Relaxed crystal structures

AlIrO4 (P21/c), relaxed in r2SCAN:
{"group": "P2_1/c", "cell": {"a": 5.346, "b": 4.442, "c": 5.341, "beta": 112.34}, "sites": [["Al", "2a", 0, 0, 0], ["Ir", "2d", 0.5, 0, 0.5], ["O", "4e", 0.1445, 0.1979, 0.3381], ["O", "4e", 0.3419, 0.6923, 0.645]]}

GaIrO4 (P21/c), relaxed in r2SCAN:
{"group": "P2_1/c", "cell": {"a": 5.48, "b": 4.499, "c": 5.418, "beta": 111.61}, "sites": [["Ga", "2a", 0, 0, 0], ["Ir", "2d", 0.5, 0, 0.5], ["O", "4e", 0.1542, 0.1888, 0.346], ["O", "4e", 0.3511, 0.6998, 0.6557]]}

LiIrO4 (P21/c), relaxed in r2SCAN:
{"group": "P2_1/c", "cell": {"a": 5.642, "b": 4.446, "c": 5.443, "beta": 113.55}, "sites": [["Li", "2a", 0, 0, 0], ["Ir", "2d", 0.5, 0, 0.5], ["O", "4e", 0.2106, 0.2224, 0.3811], ["O", "4e", 0.3423, 0.7353, 0.6733]]}
